Relaxed structures: Pm-3m ScPd3(100) on F-43m GaN(100)

5 cells of ScPd3(100) on 8 of GaN(100), with [02-1] along [001]; the film is strained by +1.4% and +1.4% in the plane and −1.4% along its normal. The learned potential PET-MAD placed the film on the substrate, for up to three pairs of terminations. DFT then relaxed up to 6 Å on each side of the interface, with the rest of the substrate held and the rest of the film rigid, and the same atoms of each slab alone.

The interface (72 Ga, 72 N, 45 Pd and 15 Sc atoms), relaxed in r2SCAN+rVV10:
204
Lattice="6.359 6.359 0 -6.359 6.359 0 0 0 44.8" pbc="T T F"
N -0.064 1.591 6.753
N -3.243 4.771 6.753
N 3.116 4.771 6.753
N -0.064 7.95 6.753
Ga 0.005 0.264 7.964
Ga 0.005 2.916 7.969
Ga -3.174 3.443 7.964
Ga 3.185 3.443 7.964
Ga -3.174 6.096 7.969
Ga 3.185 6.096 7.969
Ga 0.005 6.623 7.964
Ga 0.005 9.275 7.969
N -1.59 3.185 9.071
N 1.591 3.177 9.072
N -4.769 6.364 9.071
N -1.588 6.356 9.072
N 1.59 6.364 9.071
N 4.771 6.356 9.072
N -1.59 9.544 9.071
N 1.591 9.536 9.072
Ga -1.572 4.77 10.21
Ga 1.573 4.77 10.205
Ga -4.752 7.95 10.21
Ga -1.607 7.949 10.205
Ga 1.608 7.95 10.21
Ga 4.752 7.949 10.205
Ga -1.572 11.129 10.21
Ga 1.573 11.129 10.205
N -0.001 1.59 11.312
N -3.18 4.77 11.312
N 0.001 4.77 11.326
N 3.179 4.77 11.312
N -3.179 7.949 11.326
N -0.001 7.949 11.312
N 3.18 7.949 11.326
N 0.001 11.129 11.326
Ga 0 0 12.446
Ga -3.18 3.18 12.446
Ga 0 3.179 12.446
Ga 3.179 3.179 12.446
Ga -3.179 6.359 12.446
Ga 0 6.359 12.446
Ga 3.179 6.359 12.446
Ga 0 9.539 12.446
N -1.59 3.18 13.57
N 1.59 3.179 13.57
N -4.769 6.359 13.57
N -1.59 6.359 13.57
N 1.59 6.359 13.57
N 4.769 6.359 13.57
N -1.59 9.539 13.57
N 1.59 9.539 13.57
Ga -1.59 1.59 14.694
Ga 1.59 1.59 14.694
Ga -4.769 4.769 14.694
Ga -1.59 4.769 14.694
Ga 1.59 4.769 14.694
Ga 4.769 4.769 14.694
Ga -1.59 7.949 14.694
Ga 1.59 7.949 14.694
N 0 1.59 15.819
N -3.179 4.769 15.819
N 0 4.769 15.819
N 3.179 4.769 15.819
N -3.179 7.949 15.819
N 0 7.949 15.819
N 3.179 7.949 15.819
N 0 11.128 15.819
Ga 0 0 16.943
Ga -3.179 3.18 16.943
Ga 0 3.179 16.943
Ga 3.18 3.18 16.943
Ga -3.179 6.359 16.943
Ga 0 6.359 16.943
Ga 3.179 6.359 16.943
Ga 0 9.539 16.943
N -1.59 3.18 18.067
N 1.59 3.179 18.067
N -4.769 6.359 18.067
N -1.59 6.359 18.067
N 1.59 6.359 18.067
N 4.769 6.359 18.067
N -1.59 9.539 18.067
N 1.59 9.539 18.067
Ga -1.59 1.59 19.191
Ga 1.59 1.59 19.191
Ga -4.769 4.769 19.191
Ga -1.59 4.769 19.191
Ga 1.59 4.769 19.191
Ga 4.769 4.769 19.191
Ga -1.59 7.949 19.191
Ga 1.59 7.949 19.191
N 0 1.59 20.315
N -3.179 4.769 20.315
N 0 4.769 20.315
N 3.179 4.769 20.315
N -3.179 7.949 20.315
N 0 7.949 20.315
N 3.179 7.949 20.315
N 0 11.128 20.315
Ga 0.005 3.179 21.441
Ga 3.17 3.183 21.435
Ga -3.195 6.357 21.433
Ga 0.001 6.35 21.439
Ga 3.188 6.351 21.436
Ga 6.356 6.358 21.443
Ga 0 9.543 21.435
Ga 3.17 9.538 21.431
N -1.598 3.163 22.537
N -1.606 6.347 22.54
N 1.603 6.321 22.549
N -1.596 9.565 22.538
N 1.592 3.169 22.567
N 4.771 6.345 22.573
N -4.778 6.361 22.569
N 1.586 9.541 22.556
Ga -1.625 4.745 23.649
Ga 1.599 7.915 23.643
Ga -1.611 7.963 23.62
Ga 1.611 4.748 23.708
Ga -4.77 7.944 23.712
Ga 4.76 7.947 23.678
Ga -1.595 11.12 23.711
Ga 1.574 11.135 23.691
N -0.023 4.735 24.746
N -0.017 7.91 24.681
N -0.014 1.575 24.808
N -3.201 4.755 24.799
N 3.17 7.94 24.775
N -3.156 7.977 24.784
N 3.196 4.746 24.878
N -0.004 11.103 24.857
Ga 0.068 9.42 25.846
Ga -0.117 3.189 25.887
Ga -0.169 6.326 25.854
Ga -3.052 6.358 25.924
Ga 3.071 9.523 25.93
Ga 3.18 6.403 25.982
Ga 6.309 6.355 26.012
Ga -3.076 9.491 26.002
N 1.423 6.506 26.904
N -4.709 6.68 26.909
N -1.655 3.067 26.982
N -1.371 9.137 27.14
Pd 1.382 8.553 27.832
Pd 4.745 6.648 28.069
Pd -0.254 4.152 28.329
Sc -1.461 7.232 28.337
Sc 1.028 1.591 28.377
Pd -4.14 5.351 28.426
Sc 2.112 5.609 28.528
Pd -3.058 9.482 28.477
Sc -0.466 10.579 28.481
Sc -2.693 2.97 28.686
Pd -2.183 4.93 30.349
Pd -6.062 6.144 30.326
Pd 0.248 6.22 30.301
Pd -3.486 7.388 30.298
Pd 2.837 7.413 30.347
Pd -0.898 2.274 30.4
Pd 1.525 3.627 30.362
Pd 4.117 4.933 30.397
Pd -0.976 8.735 30.415
Pd 1.553 9.934 30.359
Sc 0.966 1.685 32.34
Sc -2.872 2.992 32.322
Pd -0.329 4.256 32.299
Pd -4.149 5.504 32.278
Sc 2.187 5.509 32.339
Pd 4.757 6.793 32.299
Pd 0.939 8.05 32.3
Pd -2.908 9.324 32.278
Sc -1.621 6.781 32.357
Sc -0.325 10.618 32.355
Pd -0.973 2.336 34.229
Pd 1.572 3.608 34.229
Pd -2.243 4.88 34.229
Pd 4.115 4.88 34.229
Pd -6.059 6.151 34.229
Pd 0.299 6.152 34.229
Pd -3.516 7.424 34.229
Pd 2.844 7.423 34.229
Pd -0.972 8.695 34.229
Pd 1.571 9.967 34.229
Sc 0.939 1.702 36.234
Sc -2.877 2.973 36.234
Pd -0.335 4.245 36.156
Pd -4.151 5.517 36.156
Sc 2.211 5.517 36.234
Sc -1.605 6.789 36.234
Pd 4.752 6.789 36.156
Pd 0.937 8.06 36.156
Pd -2.879 9.332 36.156
Sc -0.333 10.604 36.234
Pd -0.971 2.338 38.048
Pd 1.573 3.609 38.048
Pd -2.243 4.881 38.048
Pd 4.116 4.881 38.048
Pd -6.058 6.153 38.048
Pd 0.301 6.153 38.048
Pd -3.515 7.425 38.048
Pd 2.845 7.425 38.048
Pd -0.971 8.697 38.048
Pd 1.572 9.968 38.048

The strained slab of Pm-3m ScPd3(100) alone (45 Pd and 15 Sc atoms), relaxed in r2SCAN+rVV10:
60
Lattice="6.359 6.359 0 -6.359 6.359 0 0 0 23.04" pbc="T T F"
Pd -0.369 4.185 6.716
Pd -4.184 5.457 6.716
Pd 4.719 6.728 6.716
Pd 0.903 8 6.716
Pd -2.912 9.272 6.716
Sc 0.903 1.641 6.8
Sc -2.912 2.913 6.8
Sc 2.175 5.457 6.8
Sc -1.64 6.728 6.8
Sc -0.369 10.544 6.8
Pd -1.004 2.277 8.602
Pd 1.539 3.549 8.602
Pd -2.276 4.821 8.602
Pd 4.083 4.821 8.602
Pd -6.092 6.092 8.602
Pd 0.267 6.093 8.602
Pd -3.548 7.364 8.602
Pd 2.811 7.364 8.602
Pd -1.004 8.636 8.602
Pd 1.539 9.908 8.602
Sc 0.903 1.641 10.62
Sc -2.912 2.913 10.62
Pd -0.369 4.185 10.571
Pd -4.184 5.457 10.571
Sc 2.175 5.457 10.62
Sc -1.64 6.729 10.62
Pd 4.719 6.728 10.571
Pd 0.903 8 10.571
Pd -2.912 9.272 10.571
Sc -0.369 10.544 10.62
Pd -1.005 2.277 12.5
Pd 1.539 3.549 12.499
Pd -2.276 4.82 12.499
Pd 4.082 4.821 12.5
Pd -6.091 6.092 12.499
Pd 0.266 6.093 12.5
Pd -3.549 7.364 12.5
Pd 2.811 7.364 12.499
Pd -1.004 8.636 12.499
Pd 1.538 9.908 12.5
Pd -0.368 4.186 14.427
Pd -4.183 5.458 14.427
Pd 4.719 6.729 14.427
Pd 0.904 8.001 14.427
Pd -2.911 9.273 14.427
Sc 0.906 1.642 14.505
Sc -2.909 2.914 14.505
Sc 2.178 5.458 14.505
Sc -1.638 6.73 14.505
Sc -0.366 10.545 14.505
Pd -1.004 2.278 16.319
Pd 1.54 3.55 16.319
Pd -2.275 4.822 16.319
Pd 4.083 4.822 16.319
Pd -6.091 6.094 16.319
Pd 0.268 6.094 16.319
Pd -3.548 7.366 16.319
Pd 2.812 7.365 16.319
Pd -1.004 8.637 16.319
Pd 1.54 9.909 16.319

The interface (72 Ga, 72 N, 45 Pd and 15 Sc atoms), relaxed in r2SCAN+rVV10:
204
Lattice="6.359 6.359 0 -6.359 6.359 0 0 0 44.8" pbc="T T F"
Ga -1.588 4.769 7.003
Ga -4.768 7.948 7.003
Ga 1.591 7.948 7.003
Ga -1.588 11.128 7.003
N -0.079 1.592 7.564
N -3.258 4.771 7.564
N 0.078 4.771 7.57
N 3.101 4.771 7.564
N -3.102 7.95 7.57
N -0.079 7.951 7.564
N 3.257 7.95 7.57
N 0.078 11.13 7.57
Ga -0.001 0.003 8.697
Ga -3.18 3.183 8.697
Ga 0.001 3.18 8.697
Ga 3.179 3.183 8.697
Ga -3.178 6.36 8.697
Ga -0.001 6.362 8.697
Ga 3.181 6.36 8.697
Ga 0.001 9.539 8.697
N -1.589 3.177 9.825
N 1.59 3.185 9.826
N -4.769 6.357 9.825
N -1.59 6.364 9.826
N 1.59 6.356 9.825
N 4.769 6.364 9.826
N -1.589 9.536 9.825
N 1.59 9.544 9.826
Ga -1.589 1.591 10.947
Ga 1.59 1.591 10.946
Ga -4.769 4.77 10.947
Ga -1.589 4.771 10.946
Ga 1.591 4.77 10.947
Ga 4.77 4.771 10.946
Ga -1.589 7.95 10.947
Ga 1.59 7.95 10.946
N 0 1.59 12.066
N -3.179 4.769 12.066
N 0 4.769 12.066
N 3.179 4.769 12.066
N -3.179 7.949 12.066
N 0 7.949 12.066
N 3.179 7.949 12.066
N 0 11.128 12.066
Ga 0 0 13.19
Ga -3.18 3.18 13.19
Ga 0 3.179 13.19
Ga 3.179 3.179 13.19
Ga -3.179 6.359 13.19
Ga 0 6.359 13.19
Ga 3.179 6.359 13.19
Ga 0 9.539 13.19
N -1.59 3.18 14.314
N 1.59 3.179 14.314
N -4.769 6.359 14.314
N -1.59 6.359 14.314
N 1.59 6.359 14.314
N 4.769 6.359 14.314
N -1.59 9.539 14.314
N 1.59 9.539 14.314
Ga -1.59 1.59 15.438
Ga 1.59 1.59 15.438
Ga -4.769 4.769 15.438
Ga -1.59 4.769 15.438
Ga 1.59 4.769 15.438
Ga 4.769 4.769 15.438
Ga -1.59 7.949 15.438
Ga 1.59 7.949 15.438
N 0 1.59 16.562
N -3.179 4.769 16.562
N 0 4.769 16.562
N 3.179 4.769 16.562
N -3.179 7.949 16.562
N 0 7.949 16.562
N 3.179 7.949 16.562
N 0 11.128 16.562
Ga 0 0 17.686
Ga -3.179 3.18 17.686
Ga 0 3.179 17.686
Ga 3.18 3.18 17.686
Ga -3.179 6.359 17.686
Ga 0 6.359 17.686
Ga 3.179 6.359 17.686
Ga 0 9.539 17.686
N -1.59 3.18 18.811
N 1.59 3.179 18.811
N -4.769 6.359 18.811
N -1.59 6.359 18.811
N 1.59 6.359 18.811
N 4.769 6.359 18.811
N -1.59 9.539 18.811
N 1.59 9.539 18.811
Ga -1.59 1.59 19.935
Ga 1.59 1.59 19.935
Ga -4.769 4.769 19.935
Ga -1.59 4.769 19.935
Ga 1.59 4.769 19.935
Ga 4.769 4.769 19.935
Ga -1.59 7.949 19.935
Ga 1.59 7.949 19.935
N -0.008 7.959 21.048
N 3.19 7.96 21.047
N 0.007 1.572 21.061
N 0.005 4.744 21.056
N -3.189 4.784 21.055
N 3.192 4.758 21.059
N -3.192 7.948 21.055
N -0.005 11.149 21.069
Ga -0.014 6.354 22.139
Ga 0.009 0.01 22.224
Ga 0.034 3.15 22.185
Ga -3.177 3.195 22.164
Ga -3.245 6.369 22.185
Ga 3.252 6.366 22.152
Ga -3.187 9.524 22.187
Ga -0.029 9.55 22.169
N -1.636 6.348 23.224
N 1.631 6.361 23.165
N -1.567 3.152 23.265
N -1.614 9.528 23.322
N 1.567 9.594 23.253
N 1.613 3.124 23.352
N -4.799 6.395 23.415
N 4.801 6.375 23.374
Ga 1.649 7.946 24.236
Ga -1.63 4.759 24.319
Ga 1.63 4.808 24.307
Ga -1.633 7.889 24.383
Ga -1.501 1.647 24.494
Ga 4.744 4.744 24.48
Ga 1.509 11.13 24.487
Ga -4.735 7.958 24.645
N 0.003 5.032 25.301
N 0.057 7.83 25.291
N 3.156 8.02 25.444
N -3.202 4.535 25.468
N 3.116 4.791 25.538
N -3.064 7.747 25.723
N -0.104 11.098 25.714
N 0.016 1.85 25.797
Ga 0.081 9.346 26.354
Ga 0.137 3.675 26.547
Ga 3.271 6.417 26.454
Ga -2.969 5.954 26.676
Sc 0.18 6.459 26.847
Sc 3.087 9.412 27.016
Pd 2.318 4.31 27.749
Sc -2.877 8.391 27.719
Sc -0.016 1.574 27.961
Sc -0.933 11.219 28.01
Pd -1.378 4.699 28.245
Pd -4.782 5.86 28.316
Pd 0.046 8.577 28.516
Pd 3.874 7.134 28.558
Pd 0.722 4.046 29.874
Pd -4.361 7.916 30.001
Pd -1.787 2.787 30.086
Pd -0.604 6.565 30.081
Pd 1.962 7.868 30.146
Pd -1.925 9.217 30.104
Pd 3.21 5.236 30.184
Pd -3.07 5.304 30.217
Pd 5.887 6.524 30.181
Pd 0.765 10.448 30.188
Sc 0.088 2.183 32.003
Pd 2.574 3.368 32.029
Pd -1.141 4.654 32.027
Sc 1.315 5.935 31.994
Sc -2.451 7.214 32.032
Pd 3.914 7.213 32.011
Pd 0.049 8.484 32.012
Pd -4.986 5.985 32.071
Sc 2.655 9.738 32.051
Sc -1.201 11.02 32.077
Pd 0.717 4.036 33.95
Pd -3.098 5.308 33.95
Pd 5.805 6.58 33.95
Pd 1.989 7.852 33.95
Pd -1.826 9.124 33.95
Pd -1.827 2.765 33.95
Pd 3.26 5.309 33.95
Pd -0.556 6.58 33.95
Pd -4.371 7.852 33.95
Pd 0.716 10.396 33.95
Pd 2.626 3.402 35.877
Pd -1.19 4.673 35.877
Pd -5.005 5.945 35.877
Pd 3.897 7.217 35.877
Pd 0.082 8.489 35.877
Sc 0.084 2.13 35.956
Sc 1.356 5.946 35.956
Sc -2.46 7.217 35.956
Sc 2.628 9.761 35.956
Sc -1.188 11.033 35.956
Pd -1.826 2.766 37.769
Pd 0.718 4.038 37.769
Pd -3.097 5.31 37.769
Pd 3.261 5.31 37.769
Pd -0.554 6.582 37.769
Pd 5.805 6.581 37.769
Pd -4.37 7.853 37.769
Pd 1.99 7.853 37.769
Pd -1.826 9.125 37.769
Pd 0.718 10.397 37.769

The interface (72 Ga, 72 N, 45 Pd and 15 Sc atoms), relaxed in r2SCAN+rVV10:
204
Lattice="6.359 6.359 0 -6.359 6.359 0 0 0 44.8" pbc="T T F"
N -0.064 1.591 6.829
N -3.243 4.771 6.829
N 3.116 4.771 6.829
N -0.064 7.95 6.829
Ga 0.005 0.264 8.04
Ga 0.005 2.916 8.045
Ga -3.174 3.443 8.04
Ga 3.185 3.443 8.04
Ga -3.174 6.096 8.045
Ga 3.185 6.096 8.045
Ga 0.005 6.623 8.04
Ga 0.005 9.275 8.045
N -1.59 3.185 9.147
N 1.591 3.177 9.148
N -4.769 6.364 9.147
N -1.588 6.356 9.148
N 1.59 6.364 9.147
N 4.771 6.356 9.148
N -1.59 9.544 9.147
N 1.591 9.536 9.148
Ga -1.572 4.77 10.285
Ga 1.573 4.77 10.28
Ga -4.752 7.95 10.285
Ga -1.607 7.949 10.28
Ga 1.608 7.95 10.285
Ga 4.752 7.949 10.28
Ga -1.572 11.129 10.285
Ga 1.573 11.129 10.28
N -0.001 1.59 11.387
N -3.18 4.77 11.387
N 0.001 4.77 11.402
N 3.179 4.77 11.387
N -3.179 7.949 11.402
N -0.001 7.949 11.387
N 3.18 7.949 11.402
N 0.001 11.129 11.402
Ga 0 0 12.521
Ga -3.18 3.18 12.521
Ga 0 3.179 12.521
Ga 3.179 3.179 12.521
Ga -3.179 6.359 12.521
Ga 0 6.359 12.521
Ga 3.179 6.359 12.521
Ga 0 9.539 12.521
N -1.59 3.18 13.646
N 1.59 3.179 13.646
N -4.769 6.359 13.646
N -1.59 6.359 13.646
N 1.59 6.359 13.646
N 4.769 6.359 13.646
N -1.59 9.539 13.646
N 1.59 9.539 13.646
Ga -1.59 1.59 14.77
Ga 1.59 1.59 14.77
Ga -4.769 4.769 14.77
Ga -1.59 4.769 14.77
Ga 1.59 4.769 14.77
Ga 4.769 4.769 14.77
Ga -1.59 7.949 14.77
Ga 1.59 7.949 14.77
N 0 1.59 15.894
N -3.179 4.769 15.894
N 0 4.769 15.894
N 3.179 4.769 15.894
N -3.179 7.949 15.894
N 0 7.949 15.894
N 3.179 7.949 15.894
N 0 11.128 15.894
Ga 0 0 17.018
Ga -3.179 3.18 17.018
Ga 0 3.179 17.018
Ga 3.18 3.18 17.018
Ga -3.179 6.359 17.018
Ga 0 6.359 17.018
Ga 3.179 6.359 17.018
Ga 0 9.539 17.018
N -1.59 3.18 18.142
N 1.59 3.179 18.142
N -4.769 6.359 18.142
N -1.59 6.359 18.142
N 1.59 6.359 18.142
N 4.769 6.359 18.142
N -1.59 9.539 18.142
N 1.59 9.539 18.142
Ga -1.59 1.59 19.266
Ga 1.59 1.59 19.266
Ga -4.769 4.769 19.266
Ga -1.59 4.769 19.266
Ga 1.59 4.769 19.266
Ga 4.769 4.769 19.266
Ga -1.59 7.949 19.266
Ga 1.59 7.949 19.266
N 0 1.59 20.39
N -3.179 4.769 20.39
N 0 4.769 20.39
N 3.179 4.769 20.39
N -3.179 7.949 20.39
N 0 7.949 20.39
N 3.179 7.949 20.39
N 0 11.128 20.39
Ga -3.183 3.187 21.514
Ga 0.001 3.188 21.511
Ga 3.18 3.188 21.513
Ga -3.18 6.35 21.513
Ga -0.002 6.35 21.511
Ga 3.183 6.352 21.514
Ga 0.009 9.549 21.512
Ga -0.008 12.707 21.512
N -1.591 3.197 22.623
N 1.589 3.198 22.63
N -4.777 6.324 22.619
N -1.589 6.34 22.631
N 1.59 6.341 22.623
N 4.766 6.342 22.642
N -1.582 9.573 22.619
N 1.593 9.555 22.642
Ga -1.584 1.601 23.727
Ga -4.787 7.929 23.701
Ga 1.584 7.936 23.727
Ga -1.572 7.968 23.701
Ga -1.595 4.758 23.78
Ga 1.595 4.779 23.78
Ga -1.585 11.123 23.798
Ga 1.585 11.132 23.798
N -3.18 7.948 24.739
N 0.002 1.582 24.806
N 3.18 7.948 24.807
N -0.002 7.955 24.806
N -3.18 4.769 24.948
N 0 4.768 24.914
N 3.18 4.768 24.948
N 0 11.127 24.965
Ga 0.033 3.141 26.014
Ga 3.078 3.087 25.974
Ga -3.078 6.45 25.974
Ga -0.033 6.396 26.014
Ga 3.259 6.421 26.022
Ga 3.1 9.475 26.022
Ga 0.01 0.058 26.063
Ga -0.01 9.478 26.063
N -4.694 6.897 26.942
N -1.665 8.997 26.942
N -1.582 2.745 26.953
N 1.582 6.789 26.953
Pd 1.496 2.389 27.879
Pd -1.496 7.146 27.879
Pd 4.929 7.28 27.953
Pd 1.43 8.612 27.953
Pd -0.001 4.767 28.312
Pd -0.001 11.126 28.325
Pd -3.941 5.818 28.437
Pd -2.418 10.072 28.439
Pd -2.513 3.563 28.52
Pd 2.512 5.968 28.519
Pd -0.557 2.755 30.192
Sc -5.761 6.67 30.223
Pd 0.557 6.776 30.192
Pd -3.18 7.945 30.16
Sc -0.598 9.22 30.223
Sc 1.843 4.082 30.279
Sc -1.845 5.45 30.279
Pd 4.474 5.497 30.296
Sc 3.179 7.945 30.318
Pd 1.884 10.394 30.296
Pd 1.287 2.203 32.18
Pd -2.529 3.506 32.174
Pd -0.001 4.766 32.164
Pd -3.818 6.042 32.152
Pd 2.529 6.025 32.174
Pd -1.288 7.327 32.18
Pd 5.1 7.33 32.214
Pd 1.258 8.561 32.214
Pd -2.542 9.848 32.152
Pd 0 11.124 32.191
Pd -0.636 2.859 34.129
Sc 1.907 4.129 34.104
Sc -1.909 5.4 34.104
Pd 4.452 5.402 34.129
Sc -5.724 6.672 34.104
Pd 0.636 6.674 34.129
Pd -3.179 7.946 34.129
Sc 3.178 7.944 34.104
Sc -0.637 9.216 34.104
Pd 1.908 10.489 34.129
Pd 1.272 2.22 36.097
Pd -2.544 3.492 36.097
Pd -0.002 4.765 36.096
Pd -3.817 6.037 36.096
Pd 2.544 6.035 36.097
Pd -1.272 7.307 36.097
Pd 5.086 7.309 36.096
Pd 1.27 8.58 36.096
Pd -2.545 9.852 36.096
Pd 0 11.123 36.097
Pd -0.637 2.856 37.984
Sc 1.906 4.129 37.966
Sc -1.909 5.401 37.966
Pd 4.45 5.399 37.984
Sc -5.724 6.673 37.966
Pd 0.635 6.671 37.984
Pd -3.181 7.943 37.984
Sc 3.178 7.945 37.966
Sc -0.637 9.216 37.966
Pd 1.907 10.487 37.984

The strained slab of Pm-3m ScPd3(100) alone (45 Pd and 15 Sc atoms), relaxed in r2SCAN+rVV10:
60
Lattice="6.359 6.359 0 -6.359 6.359 0 0 0 23.04" pbc="T T F"
Pd 1.272 2.217 6.727
Pd -2.544 3.489 6.727
Pd 0 4.761 6.727
Pd -3.816 6.032 6.727
Pd 2.543 6.032 6.727
Pd -1.272 7.304 6.727
Pd 5.087 7.304 6.727
Pd 1.272 8.576 6.727
Pd -2.544 9.848 6.727
Pd 0 11.119 6.727
Pd -0.636 2.853 8.616
Sc 1.907 4.124 8.552
Sc -1.908 5.396 8.552
Pd 4.451 5.396 8.616
Sc -5.723 6.668 8.552
Pd 0.636 6.668 8.616
Pd -3.18 7.94 8.616
Sc 3.179 7.94 8.552
Sc -0.636 9.211 8.552
Pd 1.908 10.483 8.616
Pd 1.272 2.216 10.543
Pd -2.544 3.488 10.543
Pd 0 4.761 10.543
Pd -3.815 6.032 10.543
Pd 2.543 6.032 10.543
Pd -1.272 7.304 10.543
Pd 5.087 7.304 10.543
Pd 1.272 8.576 10.543
Pd -2.544 9.848 10.543
Pd 0 11.119 10.543
Sc 1.907 4.123 12.439
Sc -1.908 5.395 12.439
Sc -5.724 6.667 12.439
Sc 3.179 7.939 12.439
Sc -0.637 9.211 12.439
Pd -0.635 2.853 12.464
Pd 4.452 5.397 12.464
Pd 0.637 6.669 12.464
Pd -3.179 7.941 12.464
Pd 1.908 10.484 12.464
Pd 1.272 2.215 14.431
Pd -2.543 3.486 14.431
Pd -0.001 4.76 14.43
Pd -3.817 6.032 14.43
Pd 2.544 6.03 14.431
Pd -1.271 7.302 14.431
Pd 5.086 7.303 14.43
Pd 1.271 8.575 14.43
Pd -2.545 9.847 14.43
Pd 0 11.117 14.431
Pd -0.636 2.851 16.319
Sc 1.907 4.124 16.301
Sc -1.909 5.396 16.301
Pd 4.451 5.394 16.319
Sc -5.724 6.668 16.301
Pd 0.635 6.666 16.319
Pd -3.18 7.938 16.319
Sc 3.179 7.939 16.301
Sc -0.637 9.211 16.301
Pd 1.907 10.482 16.319
